Relaxed surfaces of TaC4Sc4Br (R-3m)

Miller indices refer to the conventional cell with roughly a = 3.3 Å, c = 42.9 Å. A slab's termination, or an adsorbate's site, needn't be the most stable one. Unless it was free, the lattice is the bulk crystal's, which may come from another functional.

A (0001) slab (2 Br, 8 C, 8 Sc and 2 Ta atoms), relaxed in r2SCAN:
20
Lattice="3.3193 0 0 0 5.7491 0 0 0 29.5085" pbc="T T F"
Br 0 0.102 7.585
Sc 1.66 4.843 9.628
Sc 0 1.867 9.704
C 1.66 0.962 10.744
C 0 3.829 10.659
Sc 1.66 2.882 12.134
Sc 0 5.744 12.162
C 0 1.919 13.544
C 1.66 4.79 13.541
Ta 1.66 0.958 14.754
Ta 0 3.833 14.754
C 1.66 2.876 15.967
C 0 5.747 15.965
Sc 0 1.921 17.347
Sc 1.66 4.783 17.375
C 1.66 0.954 18.765
C 0 3.836 18.849
Sc 0 0.05 19.804
Sc 1.66 2.823 19.88
Br 0 1.814 21.923

A (1 0 -1 10) slab (5 Br, 20 C, 20 Sc and 5 Ta atoms), relaxed in r2SCAN:
50
Lattice="3.3193 0 0 0 17.4706 0 0 0 25.3486" pbc="T T F"
Br 1.66 5.489 7.127
Sc 0 8.058 7.369
C 1.66 9.346 7.682
Sc 0 11.221 7.901
C 1.66 1.594 8.05
Sc 0 2.999 8.023
C 1.66 12.81 8.049
Sc 0 17.451 8.122
C 1.66 15.761 8.241
Ta 0 14.315 8.313
Sc 1.66 9.524 9.891
Br 0 7.102 9.986
C 0 3.376 10.239
C 0 10.876 10.234
Sc 1.66 1.636 10.34
Sc 1.66 4.746 10.437
Sc 1.66 12.625 10.36
C 0 14.305 10.361
Ta 1.66 15.921 10.443
C 0 17.399 10.46
Sc 0 11.084 12.435
C 1.66 5.009 12.637
C 1.66 15.914 12.637
Ta 0 0 12.674
C 1.66 1.556 12.711
Sc 0 3.242 12.65
Br 1.66 8.735 12.674
C 1.66 12.462 12.711
Sc 0 14.229 12.698
Sc 0 6.387 12.913
C 0 0.071 14.889
Ta 1.66 1.55 14.905
Sc 1.66 12.725 14.912
C 0 3.166 14.988
Sc 1.66 4.846 14.988
Sc 1.66 15.835 15.008
C 0 6.595 15.115
C 0 14.095 15.11
Br 0 10.368 15.363
Sc 1.66 7.947 15.457
Ta 0 3.156 17.036
C 1.66 1.71 17.107
Sc 0 0.02 17.226
C 1.66 4.661 17.299
Sc 0 14.472 17.326
C 1.66 15.877 17.299
Sc 0 6.25 17.448
C 1.66 8.125 17.666
Sc 0 9.412 17.98
Br 1.66 11.982 18.222

A (10-14) slab (4 Br, 16 C, 16 Sc and 4 Ta atoms), relaxed in r2SCAN:
40
Lattice="3.3193 0 0 0 15.103 0 0 0 28.076" pbc="T T F"
Sc 0 9.76 7.236
C 1.66 10.809 7.949
Sc 0 12.38 8.837
Br 0 7.822 9.039
C 1.66 13.802 9.492
Sc 1.66 9.993 10.068
Ta 0 0.006 10.226
C 1.66 1.397 10.645
C 0 11.175 10.869
Sc 0 3.008 11.119
C 1.66 4.534 11.632
Sc 1.66 12.771 11.59
Sc 0 5.846 12.093
C 0 14.394 12.137
Br 1.66 8.24 12.42
Ta 1.66 0.758 12.751
Sc 0 10.6 13.039
C 0 2.165 13.282
C 1.66 11.826 13.734
Sc 1.66 3.797 13.78
C 0 5.466 14.342
Sc 0 13.495 14.296
C 1.66 0.024 14.794
Sc 1.66 6.692 15.037
Ta 0 1.431 15.325
Br 0 9.052 15.656
C 1.66 2.898 15.939
Sc 1.66 11.445 15.983
C 0 12.758 16.444
Sc 0 4.52 16.486
Sc 1.66 14.283 16.957
C 1.66 6.117 17.207
C 0 0.792 17.431
Ta 1.66 2.182 17.85
Sc 0 7.299 18.008
C 0 3.489 18.584
Br 1.66 9.47 19.037
Sc 1.66 4.912 19.239
C 0 6.482 20.127
Sc 1.66 7.532 20.84

A (10-17) slab (4 Br, 16 C, 16 Sc and 4 Ta atoms), relaxed in r2SCAN with the first 15 atoms held:
40
Lattice="3.3193 0 0 -1.6596 16.0748 0 0 0 25.4615" pbc="T T F"
Sc 1.66 12.906 10.771
C 0 14.573 11.059
Ta 0 0 11.425
C 1.66 1.501 11.79
Sc 0 3.169 12.078
C 1.66 4.88 12.347
Br 1.66 8.637 12.731
Sc 0 11.055 12.675
Sc 0 6.219 12.787
C 1.66 12.394 13.115
Sc 0 14.106 13.383
C 1.66 15.773 13.672
Ta 1.66 1.199 14.037
C 0 2.701 14.402
Sc 1.66 4.368 14.691
Br 1.66 7.426 5.714
Sc 0 9.044 7.018
C 1.66 10.284 7.745
Sc 0 11.909 8.186
C 1.66 13.551 8.575
Ta 0 14.931 9.039
C 0 0.33 9.289
Sc 1.66 1.994 9.533
Br 0 7.399 9.525
C 0 3.583 9.817
Sc 1.66 9.883 9.877
Sc 1.66 4.941 10.054
C 0 11.194 10.464
C 0 6.103 15.034
Sc 1.66 12.357 15.385
Sc 1.66 7.388 15.556
C 0 13.702 15.668
Sc 1.66 15.287 15.929
Br 0 9.902 16.105
C 1.66 0.905 16.193
Ta 0 2.331 16.411
C 1.66 3.783 16.907
Sc 0 5.305 17.262
C 1.66 7.086 17.786
Sc 0 8.218 18.349
